Relaxed structures from a DFT study of these cases:
- Sc vacancy in Al2Sc (Fd-3m)
- interstitial Al in Al2Sc (Fd-3m)
- interstitial Sc in Al2Sc (Fd-3m)
- Al on Sc's site in Al2Sc (Fd-3m)
- Al vacancy in Al2Sc (Fd-3m)
- Sc on Al's site in Al2Sc (Fd-3m)

They can include metastable forms and reference structures, such as a clean host or a free molecule. Learned potentials proposed many of the starting structures, and made any amorphous part.

A periodic cell (Al129Sc64), relaxed in r2SCAN:
193
Lattice="0 -15.1148 0 -15.1148 0 0 0 0 -15.1148" pbc="T T T"
Sc -11.382 -15.012 -15.065
Sc -7.554 -11.328 -15.097
Sc -11.336 -7.52 -15.111
Sc -7.561 -3.772 -15.107
Al -13.094 -12.281 -14.983
Al -10.32 -10.226 -14.254
Al -6.562 -14.193 -14.169
Al -4.721 -12.281 -14.168
Al -2.88 -10.368 -14.167
Al -0.963 -8.476 -14.174
Al -14.164 -6.623 -14.176
Al -6.595 -6.593 -14.172
Al -12.279 -4.723 -14.168
Al -4.721 -4.723 -14.168
Al -2.848 -2.854 -14.164
Al -10.393 -2.824 -14.16
Al -8.48 -0.971 -14.162
Al -0.995 -0.985 -14.208
Al -14.238 -14.336 -14.083
Al -8.448 -8.462 -14.128
Al -11.464 -12.281 -13.353
Sc -13.176 -9.55 -13.271
Sc -1.889 -13.233 -13.239
Sc -5.648 -9.44 -13.216
Sc -9.435 -5.665 -13.21
Sc -1.882 -5.675 -13.23
Sc -13.222 -1.927 -13.225
Sc -5.656 -1.9 -13.217
Sc -9.147 -13.352 -13.111
Al -14.09 -12.283 -12.357
Al -4.693 -14.177 -12.274
Al -6.556 -12.273 -12.25
Al -8.472 -10.39 -12.255
Al -0.923 -10.393 -12.305
Al -2.823 -8.499 -12.273
Al -12.271 -6.623 -12.283
Al -4.712 -6.612 -12.277
Al -14.165 -4.738 -12.282
Al -6.599 -4.725 -12.269
Al -8.491 -2.848 -12.268
Al -0.94 -2.847 -12.286
Al -2.829 -0.958 -12.279
Al -12.364 -14.336 -12.209
Al -10.356 -8.487 -12.248
Al -10.359 -0.959 -12.246
Sc -15.096 -7.569 -11.352
Sc -3.758 -11.342 -11.337
Sc -7.526 -7.542 -11.318
Sc -11.321 -3.782 -11.325
Sc -3.771 -3.784 -11.333
Sc -7.508 -0.036 -11.29
Sc -0.009 -0.022 -11.323
Sc -11.221 -11.21 -11.036
Al -10.366 -14.172 -10.362
Al -2.816 -14.174 -10.397
Al -0.913 -12.289 -10.42
Al -14.142 -10.393 -10.409
Al -6.585 -10.377 -10.377
Al -12.273 -8.476 -10.37
Al -4.704 -8.496 -10.38
Al -10.379 -6.598 -10.38
Al -2.822 -6.612 -10.394
Al -8.487 -4.723 -10.377
Al -0.938 -4.727 -10.395
Al -14.161 -2.847 -10.392
Al -6.6 -2.838 -10.38
Al -4.706 -0.949 -10.381
Al -8.449 -12.281 -10.339
Al -12.239 -0.985 -10.338
Sc -1.871 -9.448 -9.461
Sc -13.217 -5.675 -9.45
Sc -13.208 -13.233 -9.444
Sc -5.646 -13.226 -9.432
Sc -9.4 -9.41 -9.398
Sc -5.657 -5.665 -9.437
Sc -9.429 -1.905 -9.415
Sc -1.884 -1.897 -9.448
Al -8.488 -14.184 -8.474
Al -0.935 -14.174 -8.517
Al -2.818 -12.28 -8.514
Al -12.28 -10.368 -8.452
Al -4.708 -10.39 -8.5
Al -14.175 -8.499 -8.509
Al -6.593 -8.497 -8.487
Al -8.49 -6.609 -8.489
Al -0.938 -6.612 -8.511
Al -10.38 -4.721 -8.488
Al -2.829 -4.728 -8.503
Al -12.283 -2.854 -8.485
Al -4.715 -2.84 -8.498
Al -14.168 -0.958 -8.503
Al -6.598 -0.95 -8.483
Al -10.361 -12.289 -8.445
Sc -15.11 -11.342 -7.574
Sc -3.773 -7.556 -7.559
Sc 0.001 -3.784 -7.562
Sc -3.775 -0.005 -7.557
Sc -7.543 -11.336 -7.535
Sc -11.327 -7.546 -7.545
Sc -7.548 -3.782 -7.546
Sc -11.327 -0.006 -7.537
Al -14.173 -14.177 -6.639
Al -6.611 -14.172 -6.597
Al -12.279 -12.281 -6.611
Al -4.721 -12.281 -6.611
Al -10.385 -10.384 -6.583
Al -2.832 -10.39 -6.625
Al -8.491 -8.497 -6.596
Al -0.952 -8.496 -6.628
Al -14.17 -6.612 -6.62
Al -6.609 -6.607 -6.605
Al -12.279 -4.723 -6.611
Al -4.721 -4.723 -6.611
Al -10.388 -2.835 -6.602
Al -2.834 -2.84 -6.617
Al -8.491 -0.95 -6.594
Al -0.952 -0.949 -6.626
Sc -1.9 -13.226 -5.687
Sc -13.231 -9.44 -5.684
Sc -5.668 -9.442 -5.664
Sc -9.444 -5.663 -5.66
Sc -1.895 -5.665 -5.675
Sc -13.23 -1.9 -5.677
Sc -5.67 -1.891 -5.662
Sc -9.448 -13.22 -5.648
Al -12.278 -14.193 -4.77
Al -14.197 -12.273 -4.777
Al -4.735 -14.172 -4.722
Al -6.625 -12.282 -4.708
Al -8.508 -10.388 -4.705
Al -0.955 -10.377 -4.747
Al -10.39 -8.489 -4.718
Al -2.845 -8.497 -4.739
Al -12.275 -6.593 -4.737
Al -4.728 -6.607 -4.724
Al -14.178 -4.725 -4.733
Al -6.614 -4.719 -4.718
Al -8.505 -2.834 -4.711
Al -0.953 -2.838 -4.733
Al -10.383 -0.948 -4.712
Al -2.85 -0.95 -4.735
Sc -7.572 -15.113 -3.76
Sc -11.35 -11.328 -3.778
Sc -3.797 -11.336 -3.789
Sc -7.559 -7.549 -3.773
Sc -0.014 -7.542 -3.806
Sc -11.34 -3.772 -3.771
Sc -3.786 -3.782 -3.784
Sc -0.043 -0.036 -3.824
Al -0.994 -12.281 -2.883
Al -14.192 -10.39 -2.86
Al -12.319 -8.462 -2.884
Al -12.285 -0.971 -2.852
Al -10.416 -14.168 -2.812
Al -2.858 -14.184 -2.844
Al -8.53 -12.272 -2.802
Al -6.627 -10.388 -2.825
Al -4.737 -8.497 -2.841
Al -10.397 -6.6 -2.83
Al -2.843 -6.609 -2.842
Al -8.505 -4.719 -2.827
Al -0.956 -4.723 -2.845
Al -14.179 -2.848 -2.841
Al -6.621 -2.834 -2.828
Al -4.738 -0.95 -2.842
Sc -13.336 -13.352 -2.185
Sc -5.684 -13.22 -1.885
Sc -9.434 -9.425 -1.898
Sc -1.935 -9.41 -1.932
Sc -13.237 -5.665 -1.897
Sc -5.672 -5.663 -1.888
Sc -9.462 -1.877 -1.87
Sc -1.917 -1.905 -1.903
Al -0.971 -14.172 -0.966
Al -2.887 -12.289 -0.972
Al -12.194 -10.226 -1.012
Al -14.199 -8.487 -0.976
Al -0.952 -6.598 -0.953
Al -2.844 -4.721 -0.952
Al -14.201 -0.959 -0.974
Al -8.52 -14.168 -0.916
Al -10.468 -12.279 -0.865
Al -4.75 -10.384 -0.947
Al -6.614 -8.489 -0.943
Al -8.503 -6.6 -0.935
Al -10.393 -4.709 -0.939
Al -12.287 -2.824 -0.939
Al -4.731 -2.835 -0.945
Al -6.62 -0.948 -0.949
Sc -0.296 -11.21 -0.111
Sc -3.787 -7.547 -0.005
Sc -0.008 -3.782 -0.012
Sc -3.795 -0.006 -0.005

A periodic cell (Al128Sc63), relaxed in r2SCAN:
191
Lattice="0 -15.1148 0 -15.1148 0 0 0 0 -15.1148" pbc="T T T"
Sc -11.339 -15.104 -15.104
Sc -15.104 -11.339 -15.104
Sc -7.569 -11.334 -15.104
Sc -11.334 -7.569 -15.104
Al -14.183 -14.183 -14.183
Al -6.623 -14.164 -14.164
Al -12.303 -12.303 -14.206
Al -4.728 -12.281 -14.172
Al -10.369 -10.369 -14.206
Al -2.829 -10.391 -14.172
Al -8.49 -8.49 -14.183
Al -0.934 -8.509 -14.164
Al -14.164 -6.623 -14.164
Al -6.607 -6.607 -14.175
Al -12.281 -4.728 -14.172
Al -4.722 -4.722 -14.17
Al -10.391 -2.829 -14.172
Al -2.835 -2.835 -14.17
Al -0.951 -0.951 -14.175
Al -8.509 -0.934 -14.164
Sc -9.513 -13.159 -13.159
Sc -1.902 -13.231 -13.231
Sc -13.159 -9.513 -13.159
Sc -5.655 -9.441 -13.231
Sc -9.441 -5.655 -13.231
Sc -1.885 -5.672 -13.225
Sc -13.231 -1.902 -13.231
Sc -5.672 -1.885 -13.225
Al -12.303 -14.206 -12.303
Al -4.728 -14.172 -12.281
Al -14.206 -12.303 -12.303
Al -6.618 -12.281 -12.281
Al -8.466 -10.369 -12.303
Al -0.939 -10.392 -12.281
Al -10.369 -8.466 -12.303
Al -2.829 -8.5 -12.281
Al -12.281 -6.618 -12.281
Al -4.722 -6.612 -12.281
Al -14.172 -4.728 -12.281
Al -6.612 -4.722 -12.281
Al -8.5 -2.829 -12.281
Al -0.945 -2.835 -12.281
Al -10.392 -0.939 -12.281
Al -2.835 -0.945 -12.281
Sc -15.104 -15.104 -11.339
Sc -7.569 -15.104 -11.334
Sc -3.779 -11.336 -11.336
Sc -15.104 -7.569 -11.334
Sc -7.569 -7.569 -11.339
Sc -11.336 -3.779 -11.336
Sc -3.779 -3.779 -11.336
Al -10.369 -14.206 -10.369
Al -2.829 -14.172 -10.391
Al -8.466 -12.303 -10.369
Al -0.939 -12.281 -10.392
Al -14.206 -10.369 -10.369
Al -6.618 -10.392 -10.392
Al -12.303 -8.466 -10.369
Al -4.728 -8.5 -10.391
Al -10.392 -6.618 -10.392
Al -2.835 -6.612 -10.391
Al -8.5 -4.728 -10.391
Al -0.945 -4.722 -10.391
Al -14.172 -2.829 -10.391
Al -6.612 -2.835 -10.391
Al -12.281 -0.939 -10.392
Al -4.722 -0.945 -10.391
Sc -13.159 -13.159 -9.513
Sc -9.513 -9.513 -9.513
Sc -5.655 -13.231 -9.441
Sc -1.902 -9.441 -9.441
Sc -13.231 -5.655 -9.441
Sc -5.672 -5.672 -9.447
Sc -9.441 -1.902 -9.441
Sc -1.885 -1.885 -9.447
Al -8.49 -14.183 -8.49
Al -0.934 -14.164 -8.509
Al -10.369 -12.303 -8.466
Al -2.829 -12.281 -8.5
Al -12.303 -10.369 -8.466
Al -4.728 -10.391 -8.5
Al -14.183 -8.49 -8.49
Al -6.623 -8.509 -8.509
Al -8.509 -6.623 -8.509
Al -0.951 -6.607 -8.497
Al -10.391 -4.728 -8.5
Al -2.835 -4.722 -8.503
Al -12.281 -2.829 -8.5
Al -4.722 -2.835 -8.503
Al -6.607 -0.951 -8.497
Al -14.164 -0.934 -8.509
Sc -11.334 -15.104 -7.569
Sc -15.104 -11.334 -7.569
Sc -7.569 -11.339 -7.569
Sc -11.339 -7.569 -7.569
Sc -3.78 -7.556 -7.556
Sc -7.556 -3.78 -7.556
Sc -0.002 -3.777 -7.556
Sc -3.777 -0.002 -7.556
Al -14.164 -14.164 -6.623
Al -6.607 -14.175 -6.607
Al -12.281 -12.281 -6.618
Al -4.722 -12.281 -6.612
Al -10.392 -10.392 -6.618
Al -2.835 -10.391 -6.612
Al -8.509 -8.509 -6.623
Al -0.951 -8.497 -6.607
Al -14.175 -6.607 -6.607
Al -6.617 -6.617 -6.617
Al -12.281 -4.722 -6.612
Al -4.724 -4.724 -6.614
Al -10.391 -2.835 -6.612
Al -2.833 -2.833 -6.614
Al -8.497 -0.951 -6.607
Al -0.94 -0.94 -6.617
Sc -9.441 -13.231 -5.655
Sc -1.885 -13.225 -5.672
Sc -13.231 -9.441 -5.655
Sc -5.672 -9.447 -5.672
Sc -9.447 -5.672 -5.672
Sc -1.894 -5.664 -5.664
Sc -13.225 -1.885 -5.672
Sc -5.664 -1.894 -5.664
Al -12.281 -14.172 -4.728
Al -4.722 -14.17 -4.722
Al -14.172 -12.281 -4.728
Al -6.612 -12.281 -4.722
Al -8.5 -10.391 -4.728
Al -0.945 -10.391 -4.722
Al -10.391 -8.5 -4.728
Al -2.835 -8.503 -4.722
Al -12.281 -6.612 -4.722
Al -4.724 -6.614 -4.724
Al -14.17 -4.722 -4.722
Al -6.614 -4.724 -4.724
Al -8.503 -2.835 -4.722
Al -0.943 -2.833 -4.724
Al -10.391 -0.945 -4.722
Al -2.833 -0.943 -4.724
Sc -11.336 -11.336 -3.779
Sc -3.779 -11.336 -3.779
Sc -7.556 -7.556 -3.78
Sc -0.002 -7.556 -3.777
Sc -11.336 -3.779 -3.779
Sc -3.779 -3.779 -3.779
Sc -7.556 -0.002 -3.777
Sc -0.002 -0.002 -3.78
Al -10.391 -14.172 -2.829
Al -2.835 -14.17 -2.835
Al -8.5 -12.281 -2.829
Al -0.945 -12.281 -2.835
Al -14.172 -10.391 -2.829
Al -6.612 -10.391 -2.835
Al -12.281 -8.5 -2.829
Al -4.722 -8.503 -2.835
Al -10.391 -6.612 -2.835
Al -2.833 -6.614 -2.833
Al -8.503 -4.722 -2.835
Al -0.943 -4.724 -2.833
Al -14.17 -2.835 -2.835
Al -6.614 -2.833 -2.833
Al -12.281 -0.945 -2.835
Al -4.724 -0.943 -2.833
Sc -13.231 -13.231 -1.902
Sc -5.672 -13.225 -1.885
Sc -9.441 -9.441 -1.902
Sc -1.885 -9.447 -1.885
Sc -13.225 -5.672 -1.885
Sc -5.664 -5.664 -1.894
Sc -9.447 -1.885 -1.885
Sc -1.894 -1.894 -1.894
Al -0.951 -14.175 -0.951
Al -6.607 -8.497 -0.951
Al -8.497 -6.607 -0.951
Al -14.175 -0.951 -0.951
Al -8.509 -14.164 -0.934
Al -10.392 -12.281 -0.939
Al -2.835 -12.281 -0.945
Al -12.281 -10.392 -0.939
Al -4.722 -10.391 -0.945
Al -14.164 -8.509 -0.934
Al -0.94 -6.617 -0.94
Al -10.391 -4.722 -0.945
Al -2.833 -4.724 -0.943
Al -12.281 -2.835 -0.945
Al -4.724 -2.833 -0.943
Al -6.617 -0.94 -0.94
Sc -3.777 -7.556 -0.002
Sc -7.556 -3.777 -0.002
Sc -0.002 -3.78 -0.002
Sc -3.78 -0.002 -0.002

A periodic cell (Al127Sc64), relaxed in r2SCAN:
191
Lattice="0 -15.1148 0 -15.1148 0 0 0 0 -15.1148" pbc="T T T"
Sc -3.763 -15.103 -15.103
Sc -3.78 -7.549 -15.113
Sc -15.103 -3.763 -15.103
Sc -7.549 -3.78 -15.113
Al -6.613 -14.17 -14.17
Al -12.361 -12.361 -14.224
Al -4.73 -12.276 -14.17
Al -10.429 -10.429 -14.163
Al -2.845 -10.38 -14.17
Al -8.514 -8.514 -14.177
Al -0.95 -8.495 -14.17
Al -14.17 -6.613 -14.17
Al -6.613 -6.613 -14.17
Al -12.276 -4.73 -14.17
Al -4.712 -4.712 -14.163
Al -10.38 -2.845 -14.17
Al -2.796 -2.796 -14.177
Al -8.495 -0.95 -14.17
Al -0.864 -0.864 -14.116
Sc -9.463 -13.237 -13.237
Sc -1.95 -13.201 -13.201
Sc -13.237 -9.463 -13.237
Sc -5.677 -9.446 -13.227
Sc -9.446 -5.677 -13.227
Sc -1.885 -5.664 -13.223
Sc -13.201 -1.95 -13.201
Sc -5.664 -1.885 -13.223
Al -12.361 -14.224 -12.361
Al -14.224 -12.361 -12.361
Al -4.73 -14.17 -12.276
Al -6.622 -12.283 -12.283
Al -8.514 -10.401 -12.289
Al -0.956 -10.399 -12.287
Al -10.401 -8.514 -12.289
Al -2.836 -8.498 -12.277
Al -12.283 -6.622 -12.283
Al -4.722 -6.61 -12.28
Al -14.17 -4.73 -12.276
Al -6.61 -4.722 -12.28
Al -8.498 -2.836 -12.277
Al -0.939 -2.827 -12.27
Al -10.399 -0.956 -12.287
Al -2.827 -0.939 -12.27
Sc -11.346 -11.346 -11.346
Sc -3.793 -11.329 -11.329
Sc -7.562 -7.562 -11.338
Sc -0.002 -7.561 -11.341
Sc -11.329 -3.793 -11.329
Sc -3.777 -3.777 -11.332
Sc -7.561 -0.002 -11.341
Sc -0.024 -0.024 -11.276
Al -10.429 -14.163 -10.429
Al -2.845 -14.17 -10.38
Al -8.514 -12.289 -10.401
Al -0.956 -12.287 -10.399
Al -14.163 -10.429 -10.429
Al -6.624 -10.394 -10.394
Al -12.289 -8.514 -10.401
Al -4.729 -8.502 -10.393
Al -10.394 -6.624 -10.394
Al -2.839 -6.613 -10.386
Al -8.502 -4.729 -10.393
Al -0.948 -4.727 -10.389
Al -14.17 -2.845 -10.38
Al -6.613 -2.839 -10.386
Al -12.287 -0.956 -10.399
Al -4.727 -0.948 -10.389
Sc -13.237 -13.237 -9.463
Sc -9.451 -9.451 -9.451
Sc -5.677 -13.227 -9.446
Sc -1.893 -9.449 -9.449
Sc -13.227 -5.677 -9.446
Sc -5.669 -5.669 -9.446
Sc -9.449 -1.893 -9.449
Sc -1.896 -1.896 -9.433
Al -8.514 -14.177 -8.514
Al -0.95 -14.17 -8.495
Al -10.401 -12.289 -8.514
Al -2.836 -12.277 -8.498
Al -12.289 -10.401 -8.514
Al -4.729 -10.393 -8.502
Al -14.177 -8.514 -8.514
Al -6.616 -8.503 -8.503
Al -8.503 -6.616 -8.503
Al -0.946 -6.616 -8.503
Al -10.393 -4.729 -8.502
Al -2.833 -4.723 -8.496
Al -12.277 -2.836 -8.498
Al -4.723 -2.833 -8.496
Al -14.17 -0.95 -8.495
Al -6.616 -0.946 -8.503
Sc -7.562 -11.338 -7.562
Sc -0.002 -11.341 -7.561
Sc -11.338 -7.562 -7.562
Sc -3.78 -7.556 -7.556
Sc -7.556 -3.78 -7.556
Sc -11.341 -0.002 -7.561
Sc -3.78 -15.113 -7.549
Sc -15.113 -3.78 -7.549
Al -14.17 -14.17 -6.613
Al -6.613 -14.17 -6.613
Al -12.283 -12.283 -6.622
Al -4.722 -12.28 -6.61
Al -10.394 -10.394 -6.624
Al -2.839 -10.386 -6.613
Al -8.503 -8.503 -6.616
Al -0.946 -8.503 -6.616
Al -14.17 -6.613 -6.613
Al -6.613 -6.613 -6.613
Al -12.28 -4.722 -6.61
Al -4.722 -4.722 -6.61
Al -10.386 -2.839 -6.613
Al -2.832 -2.832 -6.602
Al -8.503 -0.946 -6.616
Al -0.943 -0.943 -6.603
Sc -9.446 -13.227 -5.677
Sc -1.885 -13.223 -5.664
Sc -13.227 -9.446 -5.677
Sc -5.669 -9.446 -5.669
Sc -9.446 -5.669 -5.669
Sc -1.887 -5.664 -5.664
Sc -13.223 -1.885 -5.664
Sc -5.664 -1.887 -5.664
Al -12.276 -14.17 -4.73
Al -4.712 -14.163 -4.712
Al -14.17 -12.276 -4.73
Al -6.61 -12.28 -4.722
Al -8.502 -10.393 -4.729
Al -0.948 -10.389 -4.727
Al -10.393 -8.502 -4.729
Al -2.833 -8.496 -4.723
Al -12.28 -6.61 -4.722
Al -4.722 -6.61 -4.722
Al -14.163 -4.712 -4.712
Al -6.61 -4.722 -4.722
Al -8.496 -2.833 -4.723
Al -0.936 -2.824 -4.711
Al -10.389 -0.948 -4.727
Al -2.824 -0.936 -4.711
Sc -15.103 -15.103 -3.763
Sc -7.549 -15.113 -3.78
Sc -11.329 -11.329 -3.793
Sc -3.777 -11.332 -3.777
Sc -7.556 -7.556 -3.78
Sc -15.113 -7.549 -3.78
Sc -11.332 -3.777 -3.777
Sc -3.774 -3.774 -3.774
Al -10.38 -14.17 -2.845
Al -2.796 -14.177 -2.796
Al -8.498 -12.277 -2.836
Al -0.939 -12.27 -2.827
Al -14.17 -10.38 -2.845
Al -6.613 -10.386 -2.839
Al -12.277 -8.498 -2.836
Al -4.723 -8.496 -2.833
Al -10.386 -6.613 -2.839
Al -2.832 -6.602 -2.832
Al -8.496 -4.723 -2.833
Al -0.936 -4.711 -2.824
Al -14.177 -2.796 -2.796
Al -6.602 -2.832 -2.832
Al -12.27 -0.939 -2.827
Al -4.711 -0.936 -2.824
Sc -13.201 -13.201 -1.95
Sc -5.664 -13.223 -1.885
Sc -9.449 -9.449 -1.893
Sc -1.896 -9.433 -1.896
Sc -13.223 -5.664 -1.885
Sc -5.664 -5.664 -1.887
Sc -9.433 -1.896 -1.896
Sc -1.88 -1.88 -1.88
Al -10.399 -12.287 -0.956
Al -12.287 -10.399 -0.956
Al -8.495 -14.17 -0.95
Al -0.864 -14.116 -0.864
Al -2.827 -12.27 -0.939
Al -4.727 -10.389 -0.948
Al -14.17 -8.495 -0.95
Al -6.616 -8.503 -0.946
Al -8.503 -6.616 -0.946
Al -0.943 -6.603 -0.943
Al -10.389 -4.727 -0.948
Al -2.824 -4.711 -0.936
Al -12.27 -2.827 -0.939
Al -4.711 -2.824 -0.936
Al -14.116 -0.864 -0.864
Al -6.603 -0.943 -0.943
Sc -7.561 -11.341 -0.002
Sc -0.024 -11.276 -0.024
Sc -11.341 -7.561 -0.002
Sc -11.276 -0.024 -0.024

A periodic cell (Al127Sc65), relaxed in r2SCAN:
192
Lattice="0 -15.1148 0 -15.1148 0 0 0 0 -15.1148" pbc="T T T"
Sc -14.17 -14.17 -14.17
Al -6.613 -14.17 -14.17
Al -4.727 -12.279 -14.17
Al -12.244 -12.244 -14.162
Al -10.388 -10.388 -14.171
Al -2.841 -10.385 -14.17
Al -8.496 -8.496 -14.168
Al -0.947 -8.499 -14.17
Al -14.17 -6.613 -14.17
Al -6.613 -6.613 -14.17
Al -12.279 -4.727 -14.17
Al -4.729 -4.729 -14.173
Al -10.385 -2.841 -14.17
Al -2.838 -2.838 -14.17
Al -0.981 -0.981 -14.178
Al -8.499 -0.947 -14.17
Sc -9.43 -13.224 -13.224
Sc -1.932 -13.201 -13.201
Sc -13.224 -9.43 -13.224
Sc -5.67 -9.447 -13.225
Sc -9.447 -5.67 -13.225
Sc -1.891 -5.672 -13.224
Sc -13.201 -1.932 -13.201
Sc -5.672 -1.891 -13.224
Al -4.727 -14.17 -12.279
Al -6.612 -12.279 -12.279
Al -8.498 -10.389 -12.281
Al -0.959 -10.37 -12.261
Al -10.389 -8.498 -12.281
Al -2.839 -8.496 -12.279
Al -12.279 -6.612 -12.279
Al -4.726 -6.612 -12.279
Al -14.17 -4.727 -12.279
Al -6.612 -4.726 -12.279
Al -0.965 -2.856 -12.267
Al -8.496 -2.839 -12.279
Al -10.37 -0.959 -12.261
Al -2.856 -0.965 -12.267
Al -12.244 -14.162 -12.244
Al -14.162 -12.244 -12.244
Sc -11.31 -11.31 -11.31
Sc -3.783 -11.332 -11.332
Sc -7.558 -7.558 -11.335
Sc -0.001 -7.553 -11.334
Sc -11.332 -3.783 -11.332
Sc -3.788 -3.788 -11.333
Sc -7.553 -0.001 -11.334
Sc -0.024 -0.024 -11.293
Al -10.388 -14.171 -10.388
Al -2.841 -14.17 -10.385
Al -8.498 -12.281 -10.389
Al -0.959 -12.261 -10.37
Al -14.171 -10.388 -10.388
Al -6.613 -10.39 -10.39
Al -12.281 -8.498 -10.389
Al -4.725 -8.501 -10.39
Al -10.39 -6.613 -10.39
Al -2.838 -6.613 -10.387
Al -8.501 -4.725 -10.39
Al -0.947 -4.73 -10.387
Al -14.17 -2.841 -10.385
Al -6.613 -2.838 -10.387
Al -12.261 -0.959 -10.37
Al -4.73 -0.947 -10.387
Sc -13.224 -13.224 -9.43
Sc -5.67 -13.225 -9.447
Sc -9.441 -9.441 -9.441
Sc -1.892 -9.438 -9.438
Sc -13.225 -5.67 -9.447
Sc -5.67 -5.67 -9.445
Sc -9.438 -1.892 -9.438
Sc -1.894 -1.894 -9.442
Al -8.496 -14.168 -8.496
Al -0.947 -14.17 -8.499
Al -10.389 -12.281 -8.498
Al -2.839 -12.279 -8.496
Al -12.281 -10.389 -8.498
Al -4.725 -10.39 -8.501
Al -14.168 -8.496 -8.496
Al -6.612 -8.501 -8.501
Al -8.501 -6.612 -8.501
Al -0.947 -6.613 -8.499
Al -10.39 -4.725 -8.501
Al -2.836 -4.725 -8.5
Al -12.279 -2.839 -8.496
Al -4.725 -2.836 -8.5
Al -14.17 -0.947 -8.499
Al -6.613 -0.947 -8.499
Sc -7.558 -11.335 -7.558
Sc -0.001 -11.334 -7.553
Sc -11.335 -7.558 -7.558
Sc -3.78 -7.556 -7.556
Sc -7.556 -3.78 -7.556
Sc -0.001 -3.779 -7.555
Sc -11.334 -0.001 -7.553
Sc -3.779 -0.001 -7.555
Al -14.17 -14.17 -6.613
Al -6.613 -14.17 -6.613
Al -12.279 -12.279 -6.612
Al -4.726 -12.279 -6.612
Al -10.39 -10.39 -6.613
Al -2.838 -10.387 -6.613
Al -8.501 -8.501 -6.612
Al -0.947 -8.499 -6.613
Al -14.17 -6.613 -6.613
Al -6.613 -6.613 -6.613
Al -12.279 -4.726 -6.612
Al -4.725 -4.725 -6.613
Al -10.387 -2.838 -6.613
Al -2.835 -2.835 -6.613
Al -8.499 -0.947 -6.613
Al -0.946 -0.946 -6.614
Sc -9.447 -13.225 -5.67
Sc -1.891 -13.224 -5.672
Sc -13.225 -9.447 -5.67
Sc -5.67 -9.445 -5.67
Sc -9.445 -5.67 -5.67
Sc -1.891 -5.667 -5.667
Sc -13.224 -1.891 -5.672
Sc -5.667 -1.891 -5.667
Al -12.279 -14.17 -4.727
Al -4.729 -14.173 -4.729
Al -14.17 -12.279 -4.727
Al -6.612 -12.279 -4.726
Al -8.501 -10.39 -4.725
Al -0.947 -10.387 -4.73
Al -10.39 -8.501 -4.725
Al -2.836 -8.5 -4.725
Al -12.279 -6.612 -4.726
Al -4.725 -6.613 -4.725
Al -14.173 -4.729 -4.729
Al -6.613 -4.725 -4.725
Al -8.5 -2.836 -4.725
Al -0.944 -2.837 -4.728
Al -10.387 -0.947 -4.73
Al -2.837 -0.944 -4.728
Sc -11.332 -11.332 -3.783
Sc -3.788 -11.333 -3.788
Sc -7.556 -7.556 -3.78
Sc -0.001 -7.555 -3.779
Sc -11.333 -3.788 -3.788
Sc -3.785 -3.785 -3.785
Sc -7.555 -0.001 -3.779
Sc -0.001 -0.001 -3.796
Al -0.965 -12.267 -2.856
Al -12.267 -0.965 -2.856
Al -10.385 -14.17 -2.841
Al -2.838 -14.17 -2.838
Al -8.496 -12.279 -2.839
Al -14.17 -10.385 -2.841
Al -6.613 -10.387 -2.838
Al -12.279 -8.496 -2.839
Al -4.725 -8.5 -2.836
Al -10.387 -6.613 -2.838
Al -2.835 -6.613 -2.835
Al -8.5 -4.725 -2.836
Al -0.944 -4.728 -2.837
Al -14.17 -2.838 -2.838
Al -6.613 -2.835 -2.835
Al -4.728 -0.944 -2.837
Sc -13.201 -13.201 -1.932
Sc -5.672 -13.224 -1.891
Sc -9.438 -9.438 -1.892
Sc -1.894 -9.442 -1.894
Sc -13.224 -5.672 -1.891
Sc -5.667 -5.667 -1.891
Sc -9.442 -1.894 -1.894
Sc -1.916 -1.916 -1.916
Al -0.981 -14.178 -0.981
Al -10.37 -12.261 -0.959
Al -2.856 -12.267 -0.965
Al -12.261 -10.37 -0.959
Al -12.267 -2.856 -0.965
Al -14.178 -0.981 -0.981
Al -8.499 -14.17 -0.947
Al -4.73 -10.387 -0.947
Al -14.17 -8.499 -0.947
Al -6.613 -8.499 -0.947
Al -8.499 -6.613 -0.947
Al -0.946 -6.614 -0.946
Al -10.387 -4.73 -0.947
Al -2.837 -4.728 -0.944
Al -4.728 -2.837 -0.944
Al -6.614 -0.946 -0.946
Sc -7.553 -11.334 -0.001
Sc -0.024 -11.293 -0.024
Sc -11.334 -7.553 -0.001
Sc -3.779 -7.555 -0.001
Sc -7.555 -3.779 -0.001
Sc -0.001 -3.796 -0.001
Sc -11.293 -0.024 -0.024
Sc -3.796 -0.001 -0.001
